Relaxed surfaces of Li2Si4O9 (P-1)

Miller indices refer to the conventional cell with roughly a = 12.7 Å, b = 6.0 Å, c = 4.9 Å, alpha = 90.0°, beta = 102.4°, gamma = 86.2°. A slab's termination, or an adsorbate's site, needn't be the most stable one. Unless it was free, the lattice is the bulk crystal's, which may come from another functional.

A (100) slab (4 Li, 18 O and 8 Si atoms), relaxed in r2SCAN:
30
Lattice="4.8889 0 0 0.0058 6.0524 0 0 0 24.8474" pbc="T T F"
Li 2.398 0.733 7.31
Li 4.845 2.294 7.309
O 0.558 0.57 7.422
O 3.005 2.456 7.428
O 0.879 4.008 7.884
O 3.324 5.073 7.887
Si 2.469 3.692 8.241
Si 0.026 5.389 8.238
O 2.574 3.511 9.855
O 0.135 5.571 9.853
O 3.114 1.072 10.783
O 0.669 1.956 10.784
Si 4.655 0.623 10.967
Si 2.211 2.405 10.967
O 0 0 12.424
O 2.447 3.026 12.424
Si 2.683 3.648 13.881
Si 0.24 5.43 13.881
O 4.226 4.097 14.063
O 1.781 4.981 14.065
O 4.76 0.482 14.995
O 2.321 2.542 14.993
Si 4.869 0.663 16.609
Si 2.426 2.361 16.607
O 1.571 0.98 16.961
O 4.016 2.045 16.963
O 1.889 3.596 17.419
O 4.337 5.483 17.426
Li 0.05 3.758 17.538
Li 2.497 5.319 17.537

A (021) slab (16 Li, 72 O and 32 Si atoms), relaxed in r2SCAN with the first 54 atoms held:
120
Lattice="11.4944 0 0 2.9089 12.5041 0 0 0 26.8231" pbc="T T F"
Si 10.946 1.469 11.117
O 4.996 10.891 11.245
O 0 0 11.418
O 9.408 1.613 11.59
Si 3.457 11.036 11.718
O 2.79 7.466 11.829
O 11.855 2.52 11.926
Si 6.463 11.007 11.924
O 11.115 7.963 12.015
O 6.841 1.564 12.092
O 5.909 7.289 12.164
Si 11.811 4.107 12.257
Si 3.288 4.151 12.432
Li 6.074 5.333 12.425
O 8.485 7.858 12.398
O 3.545 2.547 12.482
Li 8.95 5.166 12.507
O 6.578 12.408 12.701
Li 12.792 7.147 12.895
O 6.702 9.765 12.921
O 1.762 4.454 13.004
Li 4.173 6.979 12.977
Si 6.959 8.161 12.97
Si 9.93 8.206 13.145
O 4.338 5.023 13.238
O 3.407 10.749 13.311
O 10.627 4.35 13.387
Si 3.784 1.305 13.478
O 9.887 9.793 13.476
O 7.457 4.847 13.573
Si 6.79 1.277 13.684
O 12.334 10.7 13.813
O 10.247 12.312 13.985
O 5.252 1.421 14.157
Si 10.795 10.844 14.286
O 10.128 7.274 14.396
O 7.699 2.328 14.494
Si 13.801 10.816 14.491
O 6.959 7.771 14.582
O 2.684 1.372 14.659
O 1.753 7.098 14.731
Si 7.655 3.915 14.825
O 10.883 2.356 15.049
Si 10.627 3.96 14.999
Li 1.918 5.142 14.992
O 4.329 7.667 14.966
Li 4.794 4.974 15.074
O 13.916 12.217 15.268
Li 11.511 6.787 15.544
Li 8.635 6.955 15.462
Si 2.802 7.969 15.537
O 2.546 9.573 15.488
O 9.1 4.262 15.571
Si 5.774 8.014 15.712
Li 2.637 4.472 6.822
O 2.929 2.553 7.179
O 2.876 6.283 7.248
O 5.149 7.985 7.416
Li 6.677 6.215 8.044
Si 3.92 6.998 8.137
O 11.768 11.246 8.095
Si 3.84 1.93 8.244
O 6.538 10.339 8.219
O 7.338 4.688 8.363
Si 6.147 8.818 8.374
O 4.088 0.407 8.624
O 9.077 11.212 8.573
O 4.779 5.794 8.938
Si 7.59 11.4 9.047
O 4.629 2.972 9.144
Si 10.681 11.188 9.187
O 6.835 7.857 9.374
O 3.655 8.033 9.398
O 10.027 7.334 9.657
Si 7.567 4.221 9.841
O 7.755 2.6 9.865
Si 4.715 4.434 9.865
Li 10.25 5.535 9.938
O 12.599 7.958 9.911
O 10.704 9.88 10.2
O 10.645 12.465 10.243
Li 8.386 7.078 10.423
Si 11.03 8.314 10.361
Li 1.673 5.94 10.473
Li 5.351 7.237 10.486
Si 2.517 8.404 10.574
O 7.428 11.077 10.612
O 6.072 4.461 10.708
O 8.609 5.074 10.701
O 3.372 4.571 10.801
Si 7.915 1.391 10.9
O 2.6 9.984 10.852
O 11.702 5.003 10.965
O 8.007 11.454 15.323
O 11.698 4.873 15.691
O 10.475 10.527 15.864
O 6.504 4.179 15.985
O 5.981 9.602 16.023
Si 10.896 1.106 16.071
O 3.433 4.438 16.121
Si 2.394 1.004 16.249
Si 6.878 10.878 16.379
Si 9.221 11.381 16.492
O 5.776 12.024 16.636
O 0.889 1.236 16.756
O 6.939 0.257 16.977
O 9.589 1.065 16.984
O 5.962 7.151 17.011
Si 3.986 3.394 17.11
O 2.85 7.548 17.064
O 3.352 1.96 17.182
O 8.102 10.638 17.501
Si 6.81 3.947 17.652
Si 8.155 1.043 17.825
O 7.606 2.57 17.767
Li 4.237 6.815 17.777
O 5.183 3.661 18.093
O 7.41 5.147 18.419
Li 7.072 6.823 18.411
O 8.347 0.391 19.239

A (11-1) slab (12 Li, 54 O and 24 Si atoms), relaxed in r2SCAN with the first 34 atoms held:
90
Lattice="7.784 0 0 1.7863 12.512 0 0 0 25.3674" pbc="T T F"
Li 6.92 7.723 10.687
O 3.386 2.099 10.818
O 7.623 11.353 10.761
Li 4.089 5.729 10.892
O 3.841 8.438 11.169
O 2.326 5.698 11.579
Li 1.944 7.64 11.634
Si 6.636 4.739 11.961
O 6.421 3.136 12.077
O 2.091 11.473 12.073
Si 8.272 11.653 12.21
O 5.354 5.602 12.252
Si 2.907 2.06 12.366
O 6.199 8.616 12.4
O 1.86 3.252 12.642
Si 4.575 8.901 12.582
O 2.256 0.627 12.684
O 6.148 0.627 12.684
O 4.44 10.514 12.725
Si 1.724 4.865 12.785
O 7.884 5.15 12.967
Si 3.392 11.706 13.001
O 8.729 8.164 13.115
Si 5.811 2.113 13.158
O 4.208 2.293 13.295
O 7.663 10.63 13.29
Si 7.447 9.027 13.406
Li 4.355 6.126 13.734
O 3.974 8.068 13.789
O 2.458 5.328 14.198
Li 2.21 8.037 14.475
O 2.913 11.667 14.549
O 6.461 2.413 14.607
Li 7.163 6.043 14.681
Li 1.01 6.04 7.292
O 8.486 7.891 7.464
O 7.119 5.408 7.812
Li 6.762 7.278 7.895
O 1.326 1.697 8.016
O 6.83 11.145 8.351
O 3.47 2.727 8.461
O 2.323 5.226 8.518
Si 3.519 4.269 8.65
O 3.068 8.163 8.66
Si 1.435 8.46 8.74
O 6.738 2.907 8.804
O 6.995 0.297 8.896
O 9.178 10.131 8.895
Si 7.81 1.7 8.969
Si 6.573 4.515 8.967
Si 5.434 11.359 9.034
O 3.045 0.233 9.198
O 4.913 4.808 9.191
Si 8.231 11.353 9.229
O 5.651 7.764 9.333
Si 2.429 1.759 9.413
O 4.521 10.173 9.396
Si 4.312 8.537 9.587
Li 1.217 5.881 10.009
O 8.676 7.783 10.101
O 0.974 1.838 10.306
O 7.214 4.981 10.424
O 6.869 8.785 14.944
O 5.326 11.928 15.061
O 5.407 5.983 15.267
Li 5.082 7.885 15.358
Si 1.987 5.229 15.781
O 1.778 3.593 15.971
O 8.432 6.002 16.035
Si 3.87 12.007 15.954
Si 5.852 2.413 16.138
O 1.468 1.021 16.17
O 1.386 8.958 16.176
Si 0.865 2.407 16.334
Si 7.51 9.251 16.4
Si 6.273 12.066 16.398
O 5.302 0.957 16.471
O 4.905 3.635 16.473
Si 4.865 5.306 16.627
O 7.345 10.859 16.564
O 3.232 5.603 16.708
Si 2.78 9.497 16.717
O 3.976 8.54 16.85
O 2.829 11.039 16.907
O 7.253 2.621 17.016
O 4.974 12.069 17.352
Li 7.321 6.488 17.473
O 6.965 8.358 17.555
O 5.597 5.875 17.904
Li 5.29 7.726 18.075

A (01-1) slab (12 Li, 54 O and 24 Si atoms), relaxed in r2SCAN with the first 30 atoms held:
90
Lattice="7.784 0 0 -1.2879 12.7732 0 0 0 24.7063" pbc="T T F"
O 0.05 7.714 10.741
O 0.312 1.135 11.008
Si 6.211 7.932 10.999
Li 5.991 4.94 11.276
O 2.581 7.07 11.289
O 3.727 10.539 11.276
O 4.094 4.04 11.483
Si 2.124 10.67 11.46
O 6.075 9.43 11.614
Si 1.298 7.808 11.824
O 5.609 6.779 11.904
Li 1.015 4.58 12.155
O 1.514 9.373 12.188
Si 5.027 10.486 12.231
O 1.786 11.949 12.353
O 5.678 11.949 12.353
Si 7.617 0.639 12.475
O 3.346 1.752 12.518
Li 3.846 6.545 12.551
O 7.035 4.346 12.802
Si 3.562 3.317 12.883
O 6.569 1.695 13.092
Si 2.737 0.455 13.247
O 0.767 7.085 13.224
O 1.134 0.585 13.431
O 2.28 4.055 13.417
Li 6.654 6.185 13.43
Si 6.434 3.193 13.707
O 4.548 9.99 13.698
O 4.81 3.411 13.965
O 4.794 8.456 7.082
Li 3.076 4.057 7.428
O -0.473 7.564 7.355
O 4.731 2.71 7.462
O 0.821 11.422 7.549
Li 0.959 6.542 7.669
O 1.304 4.724 7.82
Si 3.424 8.773 7.8
O 3.196 10.344 7.925
Si 6.171 8.331 8.022
O 2.424 7.711 8.237
O 4.103 0.136 8.334
Li 5.558 4.323 8.341
O 6.454 9.985 8.276
Si -0.568 11.317 8.287
Si 2.182 11.483 8.487
Si 4.555 1.704 8.653
O 0.467 2.409 8.697
O 6.512 12.592 8.798
O 3.873 4.886 9.036
Si 0.569 4.052 9.058
Si 7.486 1.298 9.523
O 5.519 7.95 9.485
O 5.898 1.429 9.567
O 6.937 4.551 9.576
Li 3.158 6.556 9.608
O 3.406 2.282 9.657
O 1.559 11.001 9.929
Si 3.262 3.855 10.078
O 1.661 4.094 10.368
O 3.2 7.03 14.339
Si 1.599 7.27 14.628
O 3.302 0.124 14.777
O 1.454 8.843 15.05
Li 1.703 4.569 15.098
O 5.707 6.574 15.131
O 6.746 9.696 15.139
O 7.126 3.175 15.222
Si 5.158 9.827 15.183
Si 4.292 7.073 15.648
O 0.988 6.239 15.67
O 4.845 11.306 15.908
O 4.393 8.715 16.009
Si 0.306 9.421 16.053
Si 1.391 12.415 16.219
O 6.191 1.14 16.43
Li 7.086 6.802 16.365
O 0.757 10.989 16.373
Si 4.14 12.581 16.419
O 2.437 3.414 16.47
Si 6.473 2.794 16.684
O 1.664 0.781 16.781
Si 1.437 2.352 16.906
O 3.556 6.401 16.886
Li 3.901 4.583 17.037
O 0.129 8.414 17.245
O 2.752 12.476 17.158
Li 1.785 7.067 17.278
O 5.333 3.561 17.351
O 0.067 2.668 17.624

A (-111) slab (12 Li, 54 O and 24 Si atoms), relaxed in r2SCAN with the first 32 atoms held:
90
Lattice="7.7766 0 0 -0.6331 12.623 0 0 0 25.1564" pbc="T T F"
O 6.639 1.319 10.609
O 3.574 10.712 10.789
O -0.148 4.812 11.03
Li 4.28 6.927 11.079
Si 3.336 4.098 11.502
O -0.357 7.908 11.463
O 4.571 5.07 11.703
O 3.634 2.533 11.824
Li 1.536 7.22 11.906
O 1.319 10.907 12.1
Si 7.124 1.393 12.152
Si 2.924 11.093 12.217
Si 0.475 4.169 12.324
O 0.446 2.548 12.362
O 2.076 4.597 12.458
O 0 0 12.578
O 3.888 0 12.578
O 5.067 8.026 12.698
Si 6.668 8.454 12.833
O 6.698 10.075 12.795
Si 4.219 1.53 12.939
Si 0.02 11.23 13.005
O 5.825 1.716 13.056
Li 5.608 5.403 13.25
O 3.51 10.09 13.332
O 2.573 7.553 13.453
O 7.501 4.715 13.693
Si 3.808 8.525 13.654
Li 2.863 5.696 14.078
O 7.292 7.811 14.126
O 3.569 1.911 14.368
O 0.505 11.304 14.547
Li 2.457 5.786 6.781
O 6.67 10.29 6.883
O 3.08 4.172 7.209
O 2.807 7.207 7.812
O 6.74 1.774 8.082
O -0.042 4.334 8.073
Li 4.561 7.688 8.18
Si 6.6 3.35 8.306
Si 6.061 10.35 8.282
O 4.441 9.86 8.416
O 3.357 1.897 8.581
Si 3.521 3.581 8.555
O 2.664 11.881 8.67
Si 2.544 0.601 8.811
O 5.168 3.764 8.863
O 5.924 11.872 8.987
O 0.426 7.253 9.054
Si 2.015 7.742 9.077
O 1.952 9.402 9.098
O 1.041 0.661 9.223
Si 7.152 0.669 9.215
Si 3.181 10.393 9.246
Li 0.842 5.252 9.481
O 6.737 9.473 9.5
O 5.634 7.035 9.663
O 2.792 4.074 9.935
Si 6.946 7.92 9.865
Li 5.923 5.272 10.377
O 2.6 7.233 10.471
O 4.543 5.39 14.685
Li 1.221 7.351 14.78
O 4.352 8.549 15.222
Si 0.197 4.703 15.291
O 1.509 5.588 15.494
O 0.407 3.15 15.656
Li 6.302 7.371 15.675
Si 3.963 2.23 15.911
Si -0.009 11.954 15.941
O 6.103 11.962 15.933
O 5.192 3.221 16.058
Si 5.129 4.881 16.079
O 6.718 5.37 16.102
O 1.219 0.751 16.17
O 1.975 8.859 16.293
Si 4.599 12.022 16.345
O 4.48 0.742 16.486
Si 3.623 9.042 16.601
O 3.787 10.726 16.576
O 2.703 2.763 16.741
Si 1.082 2.273 16.875
Si 0.544 9.273 16.851
Li 2.583 4.935 16.977
O 7.186 8.289 17.084
O 0.403 10.849 17.074
O 4.336 5.416 17.345
O 4.063 8.451 17.947
O 0.474 2.333 18.273
Li 4.687 6.837 18.375

A (-121) slab (20 Li, 90 O and 40 Si atoms), relaxed in r2SCAN with the first 87 atoms held:
150
Lattice="11.4944 0 0 -1.2474 12.5772 0 0 0 29.7019" pbc="T T F"
Si 11.123 2.034 11.321
O 9.091 7.961 11.365
Si 2.634 2.049 11.528
O 0.173 8.566 11.479
O 9.884 10.539 11.601
O 6.589 11.581 11.782
O 1.095 2.287 11.962
Li 9.256 6.099 12.02
Si 10.141 8.979 11.976
O 3.182 0.673 12.122
O 3.542 3.243 12.106
Si 3.499 4.864 12.106
Li 0.637 5.952 12.134
Li 4.479 7.97 12.11
Si 1.618 9.058 12.138
O 1.574 10.679 12.138
Li 7.355 7.823 12.225
Si 6.47 4.944 12.268
O 4.021 11.636 12.283
O 10.023 2.341 12.463
O 6.727 3.384 12.644
Si 2.483 11.874 12.717
O 4.944 5.357 12.766
O 7.52 5.962 12.879
Si 5.488 11.888 12.924
O 2.314 5.333 13.163
O 10.639 5.857 13.243
O 6.851 0.841 13.398
O 1.816 8.401 13.554
O 10.14 8.926 13.634
Si 6.966 2.371 13.873
O 4.935 8.297 13.918
O 7.511 8.902 14.031
Si 9.972 2.385 14.08
O 5.728 10.875 14.153
O 2.432 11.918 14.334
O 8.433 2.623 14.514
Si 5.984 9.315 14.529
Li 5.1 6.436 14.572
O 10.52 1.009 14.675
O 10.881 3.579 14.658
Si 10.837 5.201 14.658
Li 7.976 6.288 14.687
Li 0.323 8.307 14.662
Si 8.956 9.394 14.691
O 8.912 11.016 14.691
Si 2.314 5.28 14.82
Li 3.198 8.159 14.777
O -0.135 11.972 14.835
O 5.866 2.677 15.015
O 2.571 3.72 15.196
O 0.788 5.693 15.318
Si 9.821 12.21 15.269
O 3.364 6.298 15.431
Si 1.332 12.224 15.476
O 9.653 5.669 15.715
O 6.483 6.194 15.795
O 2.695 1.177 15.951
O 9.154 8.738 16.106
O 5.984 9.262 16.186
Si 2.81 2.707 16.426
O 0.778 8.633 16.47
Si 5.816 2.721 16.632
O 3.355 9.238 16.583
O 1.572 11.212 16.705
O 9.77 12.254 16.886
O 4.277 2.959 17.066
Li 0.944 6.772 17.124
Si 1.828 9.651 17.081
O 6.364 1.345 17.227
O 6.724 3.916 17.211
Si 6.681 5.537 17.211
Li 3.819 6.625 17.239
Li 7.661 8.643 17.215
Si 4.8 9.731 17.243
O 4.756 11.352 17.243
Li 10.537 8.496 17.329
Si 9.652 5.616 17.373
O 7.203 12.308 17.387
O 1.71 3.014 17.567
O 9.909 4.056 17.749
Si 5.665 12.546 17.821
O 8.126 6.029 17.87
O 10.702 6.634 17.984
Si 8.67 12.561 18.028
O 5.496 6.005 18.267
O 2.326 6.53 18.348
Li 8.944 5.33 7.391
O 10.511 4.897 8.162
O 7.301 5.274 8.264
Li 0.744 5.685 8.423
O 1.748 7.132 8.941
Li 5.731 6.021 9.023
O 4.365 7.815 9.136
O -0.662 11.213 9.166
O 7.376 2.842 9.428
O 5.724 10.326 9.463
O 7.147 0.296 9.616
Si 7.561 4.467 9.604
Si 6.349 1.665 9.739
Si 10.515 4.575 9.736
O 8.18 11.366 9.708
Si 2.924 7.242 9.941
Li -0.043 7.483 9.922
Si 5.35 8.863 9.886
O 4.854 1.84 9.982
O 10.927 3.032 10.07
Si 6.695 11.557 10.173
Si 9.8 11.527 10.268
O 8.968 4.746 10.352
O 0.015 5.625 10.42
O 6.365 4.991 10.619
O 3.332 5.815 10.744
O 11.007 0.504 10.874
O 5.962 8.204 11.123
O 2.829 8.429 11.099
O 9.951 1.539 18.392
O 4.902 9.075 18.666
O 1.911 9.596 18.706
O 4.192 0.794 18.763
O 8.138 9.206 18.87
Si 9.917 3.028 18.98
O -0.691 9.871 18.951
Si 1.431 2.987 19.198
O 8.951 11.673 19.335
O 5.393 12.56 19.438
Si 2.877 5.657 19.507
O -0.09 3.232 19.644
Si 9.266 10.07 19.618
Li 3.365 8.903 19.723
Li 6.422 9.092 19.655
O 2.294 4.244 19.843
Si 0.724 10.088 19.774
Si 3.079 0.468 19.94
Si 5.407 0.954 19.911
O 2.002 1.68 19.928
O 8.641 3.254 19.923
Si 5.77 6.161 19.941
O 0.981 11.707 19.897
O 6.057 2.395 20.098
O 6.55 4.839 20.372
O 4.118 6.109 20.376
O 6.457 7.459 20.463
Li 8.27 7.96 20.534
Si 7.209 3.392 20.743
O 4.306 0.512 21.078
O 0.931 9.31 21.111
O 9.32 9.548 21.123
Li -0.631 9.267 22.019
O 7.441 3.15 22.281

A (112) slab (20 Li, 90 O and 40 Si atoms), relaxed in r2SCAN with the first 53 atoms held:
150
Lattice="13.0505 0 0 -3.8178 13.3396 0 0 0 24.5557" pbc="T T F"
O 2.307 3.979 10.321
O 8.961 9.8 10.339
O -0.395 12.973 10.595
O 1.461 9.871 10.737
Si 1.143 2.961 10.762
O 6.177 6.919 10.755
Li -2.182 9.184 10.825
Si 3.051 10.344 10.852
O 7.686 12.006 10.895
O 5.273 13.083 10.918
Si 4.894 6.041 11.061
Si 10.668 0.016 11.168
O 1.827 1.611 11.269
Si 6.036 3.206 11.37
Si 7.993 10.52 11.477
O 7.614 3.479 11.619
O 5.2 4.555 11.642
Si 9.836 6.217 11.686
Li 2.018 7.377 11.712
Si 2.511 0.261 11.776
O -1.625 6.691 11.801
O 6.71 9.642 11.783
O 0.231 3.589 11.943
O 3.925 6.762 12.199
O -2.471 12.582 12.217
O 5.546 2.014 12.329
O 8.897 7.335 12.272
Li 7.083 7.756 12.255
O 9.746 4.785 12.44
Li 0.192 9.611 12.402
O -1.622 10.033 12.385
O 3.35 10.606 12.458
O 10.861 0.438 12.714
Si 8.582 3.767 12.881
O 0.565 7.725 12.874
Li 5.257 9.99 12.945
O 8.9 10.676 12.856
O 3.479 0.549 13.038
Si -2.561 11.15 12.971
O 2.075 12.812 13.015
Si -0.718 6.847 13.18
Si 5.057 0.822 13.287
O 9.266 2.417 13.388
Si 0.425 4.011 13.489
Si 2.381 11.326 13.596
O 2.002 4.284 13.739
O -0.411 5.361 13.762
Si 4.224 7.023 13.805
Li 9.457 8.183 13.832
Si 9.95 1.067 13.895
O 5.814 7.497 13.92
O 1.098 10.448 13.902
O 7.67 4.395 14.062
O 3.309 2.542 6.667
Li 2.838 4.264 6.924
Li 2.916 8.584 7.302
Si 3.885 1.367 7.436
O 4.498 9.391 7.352
O 5.431 1.199 7.732
O 7.389 2.945 7.679
O 12.75 0.264 7.754
Si 7.745 4.485 7.933
Li -0.026 4.773 7.892
O 9.277 4.764 7.916
O 8.654 10.843 7.936
O 3.099 0.126 7.995
O 11.294 3.333 8.05
O 1.878 5.225 8.047
O 1.483 8.9 8.219
O 6.689 5.535 8.251
O 8.859 8.125 8.348
Si 9.344 12.242 8.266
Li 10.682 7.527 8.481
Si 6.619 1.869 8.61
O -1.377 5.875 8.637
Si 5.112 10.072 8.581
O 5.12 11.711 8.667
Si 8.292 9.5 8.81
O 0.109 11.085 8.826
O 7.644 0.716 8.997
Si 10.547 4.794 9.032
O 6.645 9.565 8.99
O -2.396 11.937 9.164
Si -0.813 12.312 9.166
Li 7.762 6.755 9.324
Si 0.532 9.526 9.267
Si 11.587 2.559 9.432
O 0.158 2.613 9.565
Si 2.3 5.468 9.572
O -0.803 8.752 9.713
Si 4.318 12.681 9.675
O 5.922 2.64 9.849
O 3.886 5.93 9.796
Li -0.345 6.871 9.902
O 11.135 1.127 10.101
O 9.571 5.908 10.105
O 4.274 9.593 10.091
O 3.044 11.864 10.238
O 10.774 3.702 10.3
O 1.343 6.414 10.415
Li 5.877 8.658 10.465
Li 1.448 8.666 14.098
O 0.035 2.732 14.37
O -1.641 7.45 14.406
Li 7.737 10.544 14.449
O 8.846 0.05 14.481
O 4.248 5.528 14.485
O 5.901 10.87 14.477
O 3.026 7.786 14.62
O -2.429 11.693 14.573
O 5.182 1.342 14.837
O 8.111 8.707 14.939
O 3.297 11.478 14.914
Si 2.973 4.67 14.969
O 10.86 1.449 15.173
Si 4.905 11.9 15.181
Si 6.823 7.834 15.322
Si 12.323 1.941 15.516
Si 8.055 4.916 15.526
Li -0.015 10.3 15.558
O 3.509 3.325 15.695
O 9.729 4.826 15.719
O 7.438 6.349 15.787
O 0.654 7.839 15.759
O 0.144 0.625 15.895
Si -0.995 7.66 15.913
Si -3.306 12.313 15.853
Si 4.41 2.052 16.049
O 2.147 5.639 15.993
Si 2.202 7.277 16.077
O 8.572 11.306 16.148
Si 11.237 4.743 16.16
Li 9.463 9.51 16.267
O 11.946 3.355 16.476
O 5.98 8.486 16.491
O -1.688 8.918 16.526
Li 6.35 10.443 16.542
O -1.173 6.113 16.61
O 3.403 0.956 16.74
O 7.533 3.894 16.661
O 0.598 11.743 16.699
Li 3.006 11.541 16.822
O 4.921 11.772 16.771
Si -0.582 12.723 16.814
O -2.087 12.294 17.015
O 5.478 2.424 17.206
O 2.849 7.934 17.317
Li 4.562 8.28 17.525
Si 6.867 2.972 17.768
O 7.431 2.677 19.137

A (010) slab (8 Li, 36 O and 16 Si atoms), relaxed in r2SCAN with the first 24 atoms held:
60
Lattice="4.8889 0 0 -1.9256 12.4913 0 0 0 25.5759" pbc="T T F"
O 0.408 9.722 10.627
Si 2.192 1.31 10.656
Li -0.039 5.246 10.832
O 2.935 4.985 11.022
O 0.522 12.312 11.2
O 0.034 7.148 11.378
Li 3.008 6.887 11.568
Si 0.777 10.822 11.744
O 2.561 2.411 11.773
Si 2.432 3.987 12.146
O 2.329 10.643 12.151
O 0.845 4.311 12.504
O -0.119 10.577 13.072
Li 0.613 6.953 13.169
O 2.455 7.183 13.321
Si 3.22 10.731 13.5
O 3.293 4.173 13.551
Si -0.005 3.829 13.849
O 0.144 2.215 13.911
O 2.969 12.133 14.221
O 2.831 9.559 14.531
Si 2.98 7.946 14.592
Si 4.644 1.043 14.942
O -0.318 7.601 14.891
Li 0.627 8.871 6.848
O -0.065 10.631 7.051
O 2.33 8.316 7.173
O 3.182 4.812 7.667
O -0.015 2.673 7.843
Si -1.223 11.1 7.929
O 0.161 0.098 7.995
Si -0.383 4.221 8.16
Si 2.916 8.509 8.594
Si 4.647 1.425 8.836
O -0.42 8.032 8.86
O 2.903 10.16 8.957
O 0.58 4.875 9.182
Li 2.292 5.431 9.187
O 3.109 1.45 9.317
O 2.059 7.795 9.832
O 0.659 1.487 10.179
Si 0.486 8.14 10.227
O 0.515 4.576 15.136
Li 2.333 5.006 15.23
O 3.09 1.153 15.357
O 2.116 7.458 15.931
O 0.659 1.076 16.287
Si 0.524 7.788 16.308
O 0.425 9.403 16.625
Si 2.211 0.91 16.696
Li -0.111 4.937 17.01
O 2.885 4.689 17.069
O 0.595 11.93 17.278
O -0.026 6.834 17.413
Si 1.256 10.484 17.456
Li 3.02 6.6 17.614
O 2.581 2.078 17.753
Si 2.027 3.595 17.804
O 2.532 10.182 18.217
O 0.64 3.874 18.387

A (111) slab (12 Li, 54 O and 24 Si atoms), relaxed in r2SCAN with the first 30 atoms held:
90
Lattice="7.7766 0 0 -2.2702 13.6882 0 0 0 23.8184" pbc="T T F"
Si 3.545 5.193 10.52
O -0.136 6.288 10.496
O 5.654 8.817 10.56
Si 2.171 9.673 10.558
O -0.318 12.516 10.567
O 5.06 11.44 10.691
Si 1.287 12.608 10.767
O 5.146 5.477 10.867
O 6.639 2.184 10.988
Li -0.427 8.182 10.994
O 1.873 11.157 11.148
Si -1.617 12.29 11.501
Li 4.605 7.973 11.846
O 0 0 11.909
O 3.888 0 11.909
O 2.712 8.791 11.854
O 2.794 4.898 11.964
Li 0.901 5.716 11.972
Si 7.124 1.398 12.317
O 3.634 2.531 12.67
Li 5.933 5.506 12.825
O -1.132 11.504 12.83
O 0.36 8.211 12.951
Si 4.219 1.08 13.051
O 0.446 2.248 13.127
O 5.825 1.172 13.251
Si 3.336 4.016 13.26
O -0.148 4.871 13.258
O 5.643 7.401 13.322
Si 1.962 8.495 13.299
Li -1.232 9.534 5.506
O -1.448 11.236 5.927
O 6.448 7.846 6.162
O 4.667 0.013 7.054
O 3.913 7.197 7.124
Si 5.475 7.194 7.152
Li 2.843 5.63 7.332
Si -1.525 11.777 7.372
O 2.075 4.034 7.453
O 4.93 12.834 7.632
O -0.194 12.747 7.722
Si 6.054 0.173 7.822
Si 3.299 0.041 8.051
O 2.96 1.579 8.237
O 6.033 6.427 8.435
O 6.438 1.551 8.475
O 5.913 10.579 8.457
Si 2.348 3.067 8.644
Li 3.372 7.932 8.77
O 6.624 4.088 9.193
O 1.897 13.157 9.353
O 0.984 2.57 9.466
Si 7.169 2.623 9.53
Li 1.172 7.08 9.529
O 3.482 9.763 9.51
O 3.401 3.766 9.718
O 2.896 6.417 9.747
Si 6.41 5.587 9.78
Si 5.103 10.088 9.796
O 1.007 8.888 9.861
Si 0.404 3.601 14.023
O 4.5 4.8 13.958
Si -0.904 8.101 14.038
O 2.61 7.271 14.072
O 2.105 9.923 14.1
O 2.025 3.925 14.308
Li 4.334 6.608 14.289
Si -1.662 11.065 14.289
O 4.522 11.118 14.353
O 3.61 0.531 14.465
O -1.117 9.6 14.626
Li 2.135 5.757 15.048
Si 3.158 10.621 15.174
O -0.932 12.137 15.343
O -0.407 3.109 15.361
O -0.527 7.261 15.383
O 2.547 12.109 15.581
Si 2.207 13.647 15.768
Si -0.547 13.516 15.996
O 5.7 0.941 16.096
O 0.576 0.854 16.186
Si 7.032 1.911 16.446
O 3.432 9.654 16.366
Li 2.663 8.059 16.486
Si 0.032 6.494 16.667
O 1.593 6.492 16.694
O 0.839 13.675 16.764
O -0.942 5.842 17.656
O 6.954 2.452 17.892
Li 6.738 4.154 18.312
